Relaxed structures from a DFT study of these cases:
- a Ga dangling bond (backed by two As and one O) with added H near the interface of Al2O3 on cation-terminated In0.5Ga0.5As(001)
- a Ga dangling bond (backed by two As and one O) near the interface of Al2O3 on cation-terminated In0.5Ga0.5As(001)

They can include metastable forms and reference structures, such as a clean host or a free molecule. Learned potentials proposed many of the starting structures, and made any amorphous part.

A periodic cell (Al58As48Ga28H3In28O98, net moment 1 μB), relaxed in r2SCAN:
263
Lattice="11.849 0 0 0 11.7451 0 0.4268 0.5867 31.418" pbc="T T T"
In 0.469 0.12 0.043
Ga 9.125 3.135 0.082
O 7.898 10.605 0.122
Ga 2.683 3.339 0.25
In 11.44 6.614 0.271
In 6.155 0.076 0.441
Ga 2.924 9.185 0.854
Ga 8.989 9.284 0.852
As 4.383 4.799 1.499
As 7.659 1.837 1.643
As 10.268 4.721 1.658
As 7.537 7.49 1.74
As 1.69 1.679 1.815
As 1.55 7.492 1.824
As 10.56 10.803 1.876
As 4.441 10.65 1.998
In 5.907 3.296 3.024
In 0.062 3.231 3.107
Ga 9.018 0.381 3.206
Ga 3.105 6.106 3.174
Ga 8.894 6.1 3.224
In 6.02 8.987 3.278
In 0.083 9.132 3.297
Ga 3.024 0.373 3.38
As 1.699 4.655 4.621
As 7.648 10.565 4.627
As 4.478 1.828 4.708
As 10.315 1.854 4.699
As 7.505 4.651 4.651
As 4.343 7.617 4.722
As 10.309 7.591 4.673
As 1.709 10.553 4.77
In 6.044 0.268 6.12
In 11.9 0.301 6.121
Ga 8.887 3.245 6.127
Ga 3.051 3.26 6.129
In 0.13 6.151 6.089
In 5.991 6.164 6.15
Ga 8.967 9.091 6.12
Ga 3.053 9.104 6.221
As 7.6 1.744 7.64
As 1.71 1.751 7.603
As 4.412 4.686 7.636
As 10.268 4.758 7.55
As 1.669 7.623 7.641
As 7.593 7.652 7.612
As 4.432 10.589 7.639
As 10.319 10.559 7.61
In 11.547 2.89 8.758
Ga 8.937 0.239 9.098
Ga 3.045 0.278 9.112
In 6.011 3.221 9.111
Ga 3.129 6.226 9.053
Ga 8.938 6.183 9.087
In 6.007 9.107 9.098
In 11.907 9.097 9.093
H 1.128 3.914 9.849
As 10.284 1.678 10.64
As 4.415 1.753 10.578
As 7.612 4.716 10.568
As 4.452 7.619 10.592
As 10.327 7.608 10.569
As 7.602 10.538 10.59
As 1.664 10.558 10.556
As 1.878 4.895 10.746
In 6.051 0.316 12.047
Ga 8.956 3.26 12.036
Ga 3.002 9.054 11.985
Ga 8.968 9.061 12.045
In 11.964 0.252 12.095
Ga 3.131 3.22 12.093
In 6.058 6.169 12.098
In 11.874 6.197 12.144
As 4.395 10.516 13.368
As 1.663 1.84 13.5
As 7.632 1.822 13.516
As 10.325 10.501 13.515
As 10.35 4.636 13.576
As 4.463 4.684 13.553
As 7.664 7.611 13.595
As 1.672 7.66 13.573
Ga 3.08 0.284 14.761
Ga 9.002 0.306 14.906
In 5.993 9.16 14.913
Ga 3.054 6.136 14.966
In 5.996 3.197 15.063
In 11.945 3.23 15.14
Ga 9.021 6.088 15.091
In 11.808 9.006 15.092
As 1.615 10.717 16.216
As 4.503 1.473 16.349
As 7.469 10.787 16.319
As 4.506 7.581 16.393
As 10.381 1.587 16.513
As 1.778 4.727 16.515
As 7.667 4.559 16.559
As 10.385 7.454 16.706
Ga 2.908 9.071 17.417
Ga 8.765 9.135 17.508
Ga 3.082 2.919 17.636
In 6.425 6.463 17.807
In 0.441 0.489 18.04
Ga 8.903 2.836 18.024
O 1.536 8.016 18.154
In 6.1 0.409 18.3
In 0.492 6.204 18.327
O 7.386 8.185 18.397
O 1.635 2.133 18.59
O 7.878 1.508 18.932
O 4.358 3.342 18.942
H 9.685 3.722 19.03
O 2.824 10.041 19.093
O 8.764 10.186 19.13
O 3.397 6.034 19.51
O 4.346 0.714 19.6
Al 1.371 8.998 19.593
O 5.743 10.264 19.681
O 0.762 4.636 19.775
Al 4.606 4.848 19.787
O 6.096 5.841 19.796
Al 7.24 9.317 19.77
O 11.517 9.342 19.831
O 11.693 11.768 19.97
Al 1.18 2.965 20.077
Al 10.217 10.656 20.134
Al 4.059 10.8 20.149
O 11.822 6.969 20.478
Al 4.403 2.256 20.578
Al 8.048 1.482 20.752
O 11.493 2.511 20.813
O 6.306 2.208 20.896
O 2.295 8.329 20.947
Al 3.133 6.824 20.996
O 9.61 0.501 21.119
O 2.632 2.938 21.089
O 7.228 8.223 21.198
Al 0.498 5.523 21.26
Al 11.036 8.352 21.339
O 4.788 4.032 21.372
Al 6.234 6.724 21.364
O 9.622 9.556 21.418
O 8.599 3.107 21.499
Al 11.456 0.861 21.646
O 3.227 10.622 21.802
Al 10.329 3.295 21.94
Al 6.742 3.696 21.907
O 7.377 11.925 21.912
O 2.165 5.671 21.997
O 4.586 6.939 21.986
O 4.338 1.203 22.169
O 10.996 4.915 22.236
O 1.287 0.928 22.385
Al 3.107 4.084 22.436
O 6.962 5.445 22.357
O 9.929 7.399 22.468
Al 8.528 8.561 22.498
O 0.371 9.06 22.52
Al 2.19 9.253 22.47
Al 6.019 1.09 22.604
Al 9.012 11.492 22.806
Al 2.909 12.109 22.819
O 10.894 11.446 23.038
O 11.048 2.311 23.235
O 6.552 2.699 23.355
Al 10.314 6.038 23.491
O 1.639 3.75 23.603
O 2.914 8.102 23.633
O 4.196 4.751 23.695
O 8.58 9.967 23.673
Al 1.085 2.061 23.792
Al 3.839 6.56 23.803
O 7.637 7.688 23.828
Al 11.84 10.227 23.821
O 8.864 1.173 23.942
Al 7.306 5.989 24.044
O 1.826 10.336 24.069
O 8.985 5.174 24.228
O 6.2 0.458 24.367
O 2.835 1.292 24.354
O 11.792 6.362 24.435
Al 7.358 1.777 24.601
Al 1.22 5.108 24.728
O 5.317 6.805 24.731
Al 10.349 1.665 24.886
Al 8.203 8.934 25.096
Al 2.435 8.983 25.098
O 12.128 1.44 25.226
Al 5.076 4.648 25.24
O 6.836 4.779 25.244
O 11.052 9.547 25.234
O 2.668 5.94 25.252
O 6.381 9.537 25.383
O 9.506 7.554 25.545
Al 8.575 4.132 25.695
Al 11.438 7.766 25.703
O 10.274 3.347 25.763
Al 6.103 11.217 25.84
Al 3.728 1.459 25.88
Al 5.425 8.153 25.892
O 4.666 3.02 25.959
O 7.862 2.515 26.068
O 1.278 8.31 26.211
O 3.76 8.754 26.216
O 1.07 4.297 26.305
O 9.78 12.228 26.254
O 4.598 11.793 26.529
O 8.618 9.689 26.693
Al 10.313 10.495 26.697
Al 0.772 1.038 26.837
O 4.57 5.352 26.905
Al 2.655 5.099 27.022
O 11.174 6.561 27.048
O 2.427 1.485 27.117
Al 11.45 3.657 27.08
Al 9.41 6.642 27.05
O 6.604 7.464 27.072
O 12.127 11.164 27.057
O 8.771 5.025 27.239
O 6.974 12.04 27.189
Al 8.492 1.251 27.349
Al 2.628 8.089 27.598
Al 4.899 3.652 27.732
O 11.58 2.061 27.857
O 1.947 6.444 27.983
Al 7.649 8.823 28.031
Al 5.638 6.323 28.125
O 3.143 3.802 28.206
O 10.842 9.442 28.209
Al 5.442 12.087 28.345
O 4.193 7.551 28.403
O 6.072 9.705 28.43
O 4.949 2.078 28.46
O 8.872 2.637 28.521
O 6.318 4.596 28.46
Al 12.136 6.198 28.45
O 8.888 7.452 28.459
Al 12.229 10.411 28.619
Al 8.067 4.193 28.698
O 11.775 4.485 28.678
O 1.979 9.516 28.687
Al 3.115 1.946 28.753
O 9.258 12.021 28.797
O 3.739 11.891 29.135
Al 10.557 1.421 29.206
Al 5.213 8.558 29.428
Al 10.008 8.466 29.458
O 8.448 9.485 29.521
O 6.216 7.113 29.73
O 11.452 7.178 29.678
O 11.758 11.772 29.708
Al 3.043 10.468 29.756
Al 8.097 11.146 29.781
O 6.543 12.018 29.82
O 1.748 2.124 29.906
Al 0.665 3.528 30.011
O 8.401 4.733 30.388
O 10.923 2.666 30.564
O 4.196 9.376 30.584
H 4.14 3.254 30.701
O 1.504 4.653 31.058
O 10.468 8.813 31.179
O 2.152 10.788 31.237
In 7.001 6.188 31.407

A periodic cell (Al58As48Ga28H3In28O98, net moment 1 μB), relaxed in r2SCAN:
263
Lattice="11.849 0 0 0 11.7451 0 0.4268 0.5867 31.418" pbc="T T T"
In 6.551 5.625 0.01
In 0.479 0.097 0.052
Ga 9.118 3.122 0.087
O 7.91 10.594 0.123
Ga 2.687 3.295 0.23
In 11.463 6.602 0.257
In 6.159 0.051 0.449
Ga 2.925 9.133 0.84
Ga 8.998 9.269 0.845
As 4.408 4.734 1.509
As 7.678 1.799 1.648
As 10.31 4.695 1.626
As 7.564 7.457 1.741
As 1.704 1.651 1.81
As 1.564 7.453 1.838
As 10.575 10.766 1.886
As 4.458 10.574 1.969
In 0.082 3.209 3.112
In 5.957 3.261 3.063
Ga 9.049 0.355 3.222
Ga 3.136 6.07 3.188
Ga 8.955 6.062 3.199
Ga 3.033 0.283 3.329
In 6.026 8.94 3.29
In 0.104 9.105 3.328
As 4.496 1.71 4.628
As 1.718 4.627 4.635
As 7.608 4.619 4.631
As 7.665 10.525 4.622
As 10.345 1.832 4.707
As 4.348 7.586 4.75
As 10.329 7.554 4.679
As 1.715 10.542 4.788
Ga 3.059 3.096 6.039
In 6.068 0.237 6.129
In 0.127 6.121 6.141
In 6.095 6.157 6.079
Ga 8.987 9.065 6.133
In 11.919 0.307 6.166
Ga 8.96 3.226 6.175
Ga 3.049 9.097 6.25
As 4.726 4.331 7.31
As 7.66 1.692 7.632
As 1.694 1.768 7.629
As 10.337 4.693 7.627
As 7.596 7.639 7.632
As 10.325 10.551 7.61
As 1.624 7.661 7.664
As 4.44 10.578 7.651
H 3.807 5.349 8.295
Ga 3.049 0.298 9.099
Ga 9.005 0.254 9.101
In 6.101 3.122 9.142
In 11.934 3.236 9.113
Ga 8.984 6.176 9.083
In 6.002 9.102 9.135
In 11.882 9.121 9.117
Ga 2.885 6.359 9.315
As 10.344 1.746 10.583
As 4.389 1.776 10.585
As 1.605 4.738 10.64
As 7.611 4.731 10.563
As 10.324 7.616 10.597
As 1.651 10.593 10.563
As 7.615 10.568 10.586
As 4.418 7.682 10.679
In 6.039 0.335 12.042
Ga 3.019 3.275 12.027
Ga 8.985 3.262 12.02
Ga 2.991 9.133 12.038
Ga 8.946 9.071 12.047
In 11.927 0.292 12.093
In 6.035 6.171 12.107
In 11.888 6.18 12.152
As 4.389 10.574 13.409
As 7.625 1.845 13.498
As 1.645 1.859 13.503
As 4.404 4.688 13.515
As 10.306 10.514 13.512
As 10.322 4.665 13.592
As 7.645 7.618 13.6
As 1.651 7.689 13.576
Ga 3.064 0.331 14.78
Ga 8.987 0.326 14.9
In 5.981 9.174 14.913
In 5.968 3.224 15.026
Ga 3.04 6.163 14.951
In 11.922 3.251 15.129
Ga 8.993 6.097 15.1
In 11.792 9.027 15.094
As 1.601 10.739 16.219
As 7.46 10.798 16.317
As 4.5 1.508 16.354
As 4.492 7.598 16.392
As 10.364 1.609 16.512
As 1.764 4.746 16.503
As 7.63 4.57 16.556
As 10.371 7.464 16.704
Ga 2.895 9.091 17.413
Ga 8.756 9.145 17.509
Ga 3.072 2.947 17.636
In 6.405 6.478 17.808
In 0.426 0.51 18.032
Ga 8.878 2.85 18.018
O 1.526 8.034 18.155
In 6.09 0.422 18.291
In 0.492 6.22 18.321
O 7.375 8.195 18.397
O 1.625 2.151 18.585
O 7.863 1.518 18.934
O 4.347 3.357 18.948
H 9.647 3.738 19.031
O 2.819 10.054 19.094
O 8.756 10.195 19.133
O 3.386 6.045 19.513
O 4.342 0.725 19.601
Al 1.366 9.015 19.594
O 5.737 10.276 19.681
O 0.747 4.647 19.771
Al 4.597 4.862 19.792
O 6.087 5.855 19.8
Al 7.231 9.326 19.77
O 11.511 9.356 19.836
O 11.682 11.781 19.965
Al 1.17 2.979 20.073
Al 10.209 10.665 20.132
Al 4.054 10.811 20.148
O 11.812 6.979 20.475
Al 4.395 2.269 20.576
Al 8.038 1.493 20.752
O 11.486 2.522 20.817
O 6.298 2.221 20.902
O 2.287 8.339 20.948
Al 3.122 6.834 21
O 9.602 0.512 21.12
O 2.621 2.947 21.088
O 7.219 8.234 21.202
Al 0.485 5.533 21.257
Al 11.029 8.362 21.339
O 4.777 4.043 21.377
Al 6.226 6.735 21.368
O 9.615 9.568 21.421
O 8.59 3.116 21.506
Al 11.45 0.867 21.64
O 3.221 10.632 21.803
Al 10.32 3.303 21.943
Al 6.735 3.707 21.913
O 7.369 11.937 21.916
O 2.152 5.678 21.997
O 4.576 6.943 21.99
O 4.329 1.217 22.171
O 10.985 4.925 22.237
O 1.278 0.936 22.385
Al 3.097 4.093 22.435
O 6.952 5.456 22.364
O 9.922 7.409 22.469
Al 8.521 8.571 22.498
O 0.365 9.067 22.522
Al 2.184 9.261 22.472
Al 6.01 1.102 22.605
Al 9.006 11.501 22.805
Al 2.902 12.119 22.816
O 10.889 11.457 23.038
O 11.04 2.325 23.243
O 6.542 2.71 23.362
Al 10.301 6.045 23.492
O 1.633 3.756 23.605
O 2.909 8.107 23.634
O 4.187 4.754 23.7
O 8.575 9.978 23.676
Al 1.074 2.068 23.791
Al 3.838 6.566 23.808
O 7.637 7.697 23.832
Al 11.833 10.235 23.819
O 8.857 1.18 23.945
Al 7.286 6.003 24.054
O 1.817 10.34 24.072
O 8.973 5.187 24.241
O 6.192 0.466 24.371
O 2.826 1.29 24.357
O 11.783 6.368 24.434
Al 7.351 1.784 24.603
Al 1.212 5.115 24.726
O 5.322 6.818 24.724
Al 10.341 1.674 24.89
Al 8.202 8.943 25.097
Al 2.428 8.987 25.097
O 12.12 1.449 25.229
Al 5.071 4.621 25.235
O 6.827 4.781 25.249
O 11.046 9.553 25.234
O 2.659 5.947 25.252
O 6.381 9.543 25.389
O 9.502 7.563 25.553
Al 8.565 4.139 25.704
Al 11.431 7.769 25.703
O 10.264 3.353 25.774
Al 6.103 11.222 25.843
Al 3.722 1.446 25.88
Al 5.424 8.159 25.893
O 4.665 3.002 25.96
O 7.854 2.519 26.072
O 1.272 8.311 26.212
O 3.756 8.755 26.213
O 9.775 0.491 26.261
O 1.065 4.298 26.303
O 4.597 11.786 26.536
O 8.616 9.695 26.696
Al 10.309 10.501 26.696
Al 0.768 1.04 26.835
O 4.565 5.339 26.892
Al 2.652 5.095 27.015
O 11.168 6.554 27.044
O 2.424 1.475 27.12
Al 11.447 3.657 27.082
Al 9.404 6.64 27.051
O 6.603 7.461 27.073
O 12.121 11.166 27.056
O 6.972 12.043 27.196
O 8.754 5.029 27.254
Al 8.487 1.264 27.358
Al 2.626 8.083 27.589
Al 4.89 3.644 27.731
O 11.577 2.06 27.862
O 1.948 6.44 27.979
Al 7.654 8.824 28.031
Al 5.632 6.313 28.113
O 3.137 3.796 28.201
O 10.842 9.441 28.204
Al 12.137 6.193 28.441
O 4.196 7.539 28.388
O 6.075 9.696 28.432
Al 5.443 12.083 28.35
O 4.944 2.073 28.465
O 8.839 2.646 28.538
O 6.3 4.594 28.466
O 8.888 7.45 28.463
Al 12.232 10.403 28.612
Al 8.045 4.201 28.716
O 11.774 4.483 28.681
O 1.979 9.511 28.679
Al 3.112 1.937 28.753
O 9.262 12.028 28.802
O 3.739 11.883 29.143
Al 10.575 1.404 29.216
Al 5.213 8.544 29.416
Al 10.014 8.463 29.455
O 8.455 9.485 29.52
O 6.209 7.096 29.734
O 11.462 7.179 29.667
O 11.767 11.76 29.712
Al 3.042 10.456 29.754
Al 8.104 11.146 29.783
O 6.546 12.01 29.824
O 1.748 2.115 29.908
Al 0.665 3.521 30.011
O 8.35 4.734 30.428
O 10.917 2.663 30.561
O 4.186 9.347 30.566
H 4.162 3.239 30.683
O 1.521 4.638 31.052
O 10.48 8.8 31.176
O 2.152 10.757 31.24

A periodic cell (Al58As48Ga28H3In28O98, charge -1), relaxed in r2SCAN:
263
Lattice="11.849 0 0 0 11.7451 0 0.4268 0.5867 31.418" pbc="T T T"
In 6.539 5.641 0.02
In 0.481 0.101 0.092
Ga 9.092 3.137 0.083
O 7.894 10.606 0.134
Ga 2.675 3.304 0.257
In 11.436 6.622 0.276
In 6.136 0.081 0.445
Ga 2.926 9.164 0.865
Ga 8.989 9.286 0.863
As 4.391 4.752 1.499
As 7.651 1.825 1.636
As 10.268 4.712 1.639
As 1.69 1.671 1.845
As 1.55 7.48 1.835
As 7.548 7.479 1.75
As 10.562 10.782 1.904
As 4.439 10.635 1.993
In 11.868 3.201 3.135
In 5.931 3.275 3.059
Ga 9.03 0.388 3.228
Ga 3.107 6.085 3.17
Ga 8.911 6.079 3.237
In 6.02 8.985 3.289
Ga 3.012 0.321 3.406
In 0.112 9.143 3.357
As 1.693 4.637 4.605
As 7.66 10.553 4.633
As 4.481 1.795 4.697
As 10.324 1.805 4.736
As 7.535 4.636 4.672
As 4.353 7.59 4.708
As 10.319 7.576 4.68
As 1.689 10.575 4.842
In 6.05 0.254 6.143
Ga 8.926 3.216 6.147
Ga 3.114 3.289 6.114
In 0.123 6.125 6.122
Ga 9.005 9.102 6.149
In 6.038 6.186 6.15
Ga 3.043 9.07 6.199
In 0.24 0.533 6.334
As 7.614 1.729 7.65
As 4.463 4.736 7.616
As 10.31 4.691 7.595
As 1.674 7.602 7.648
As 7.629 7.646 7.633
As 4.448 10.523 7.633
As 10.374 10.602 7.563
As 1.994 2.068 7.969
H 2.906 2.958 8.941
Ga 8.985 0.223 9.076
In 6.01 3.219 9.095
Ga 3.058 6.138 9.088
Ga 8.978 6.157 9.073
In 6.015 9.063 9.124
In 11.88 9.088 9.064
Ga 3.11 0.2 9.161
In 11.838 3.261 9.162
As 4.457 1.74 10.603
As 10.314 1.695 10.596
As 1.678 4.72 10.584
As 7.633 4.69 10.559
As 4.423 7.571 10.586
As 10.349 7.584 10.579
As 1.657 10.508 10.564
As 7.623 10.53 10.583
Ga 3.048 3.233 11.994
Ga 8.991 3.23 12.025
Ga 3.011 9.026 11.989
Ga 8.974 9.039 12.024
In 6.089 0.312 12.052
In 11.953 0.255 12.065
In 6.057 6.14 12.073
In 11.965 6.166 12.097
As 4.408 10.509 13.359
As 1.668 1.823 13.485
As 7.654 1.819 13.529
As 4.423 4.659 13.5
As 10.325 10.489 13.5
As 10.374 4.651 13.551
As 7.662 7.588 13.582
As 1.679 7.657 13.59
Ga 3.082 12.017 14.742
Ga 9.012 0.291 14.901
Ga 3.066 6.122 14.945
In 5.992 9.138 14.893
In 5.974 3.198 15.018
In 11.941 3.218 15.103
Ga 9.027 6.068 15.064
In 11.806 9.002 15.077
As 1.617 10.71 16.212
As 4.5 1.472 16.336
As 7.468 10.766 16.307
As 4.508 7.568 16.391
As 10.382 1.586 16.509
As 7.654 4.545 16.535
As 1.777 4.711 16.494
As 10.382 7.441 16.692
Ga 2.908 9.062 17.407
Ga 8.764 9.119 17.499
Ga 3.078 2.915 17.626
In 6.429 6.449 17.794
In 0.439 0.488 18.021
Ga 8.888 2.831 18.003
O 1.537 8.007 18.154
In 6.094 0.402 18.27
In 0.496 6.194 18.298
O 7.391 8.167 18.399
O 1.635 2.128 18.591
O 7.862 1.505 18.925
O 4.349 3.338 18.944
H 9.655 3.709 19.028
O 2.824 10.033 19.091
O 8.76 10.177 19.125
O 3.385 6.028 19.511
O 4.35 0.708 19.602
Al 1.369 8.994 19.586
O 5.738 10.253 19.676
O 0.744 4.633 19.766
Al 4.597 4.847 19.783
O 6.088 5.838 19.793
Al 7.235 9.308 19.759
O 11.517 9.343 19.831
O 11.686 11.768 19.959
Al 1.172 2.965 20.07
Al 10.212 10.652 20.123
Al 4.058 10.795 20.142
O 11.813 6.97 20.475
Al 4.397 2.255 20.57
Al 8.038 1.484 20.742
O 11.49 2.51 20.822
O 6.298 2.214 20.898
O 2.287 8.328 20.947
Al 3.121 6.821 20.994
O 9.602 0.502 21.111
O 2.622 2.937 21.088
Al 0.484 5.522 21.25
O 7.221 8.221 21.197
Al 11.032 8.35 21.335
O 4.777 4.034 21.373
Al 6.224 6.723 21.358
O 9.618 9.555 21.414
O 8.592 3.106 21.501
Al 11.454 0.85 21.627
O 3.22 10.625 21.801
Al 10.321 3.292 21.944
Al 6.734 3.699 21.907
O 7.371 11.931 21.911
O 2.15 5.668 21.994
O 4.576 6.936 21.983
O 4.33 1.21 22.171
O 10.983 4.916 22.234
O 1.277 0.929 22.385
Al 3.097 4.085 22.433
O 6.951 5.449 22.36
O 9.921 7.4 22.467
Al 8.521 8.562 22.493
O 0.364 9.058 22.521
Al 2.183 9.255 22.468
Al 6.012 1.095 22.601
Al 9.009 11.496 22.798
Al 2.901 12.114 22.816
O 10.892 11.447 23.024
O 11.037 2.327 23.253
O 6.545 2.703 23.356
Al 10.299 6.036 23.489
O 1.632 3.749 23.605
O 2.907 8.104 23.631
O 4.185 4.751 23.697
O 8.576 9.972 23.667
Al 1.066 2.062 23.791
Al 3.832 6.561 23.804
O 7.635 7.694 23.829
Al 11.832 10.229 23.816
O 8.864 1.168 23.942
Al 7.281 5.999 24.05
O 1.816 10.336 24.069
O 8.968 5.183 24.239
O 6.196 0.46 24.365
O 2.823 1.287 24.357
O 11.776 6.362 24.437
Al 7.358 1.776 24.593
Al 1.205 5.108 24.726
O 5.315 6.821 24.717
Al 10.335 1.678 24.901
Al 8.198 8.943 25.092
Al 2.424 8.981 25.096
O 12.116 1.444 25.231
Al 5.062 4.628 25.239
O 6.817 4.784 25.247
O 2.651 5.946 25.245
O 11.043 9.556 25.233
O 6.376 9.545 25.38
O 9.499 7.566 25.551
Al 8.557 4.142 25.709
Al 11.424 7.768 25.705
O 10.262 3.359 25.783
Al 6.103 11.225 25.845
Al 3.717 1.451 25.883
Al 5.419 8.162 25.887
O 4.653 3.011 25.962
O 7.855 2.52 26.053
O 1.265 8.312 26.211
O 3.75 8.751 26.213
O 9.769 0.497 26.27
O 1.059 4.297 26.305
O 4.594 11.79 26.529
O 8.609 9.702 26.688
Al 10.304 10.506 26.696
Al 0.765 1.04 26.839
O 4.55 5.351 26.89
Al 2.641 5.099 27.018
O 2.418 1.482 27.122
Al 11.443 3.658 27.093
O 11.16 6.559 27.05
Al 9.396 6.651 27.055
O 6.59 7.467 27.07
O 12.12 11.166 27.062
O 8.734 5.046 27.249
O 6.971 12.05 27.194
Al 8.479 1.283 27.371
Al 2.62 8.087 27.596
Al 4.877 3.654 27.736
O 11.567 2.056 27.865
O 1.935 6.445 27.978
Al 7.639 8.84 28.028
Al 5.616 6.33 28.121
O 3.126 3.802 28.204
O 10.834 9.447 28.203
O 4.182 7.548 28.402
O 6.053 9.706 28.414
Al 5.438 12.086 28.35
O 4.935 2.078 28.46
O 8.77 2.67 28.525
O 6.274 4.615 28.471
Al 12.125 6.199 28.454
O 8.875 7.468 28.46
Al 12.233 10.397 28.617
Al 8.018 4.226 28.718
O 11.77 4.486 28.686
O 1.98 9.512 28.685
Al 3.102 1.942 28.763
O 9.266 12.056 28.822
O 3.731 11.889 29.138
Al 10.618 1.373 29.242
Al 5.206 8.561 29.423
Al 9.998 8.476 29.46
O 8.442 9.509 29.507
O 6.209 7.119 29.732
O 11.444 7.187 29.675
O 11.784 11.746 29.725
Al 3.039 10.465 29.766
Al 8.104 11.168 29.798
O 6.538 12.012 29.819
O 1.728 2.113 29.905
Al 0.655 3.524 30.026
O 8.343 4.768 30.417
O 10.905 2.664 30.557
O 4.193 9.371 30.58
H 4.122 3.218 30.695
O 1.51 4.641 31.058
O 10.461 8.823 31.173
O 2.152 10.77 31.246
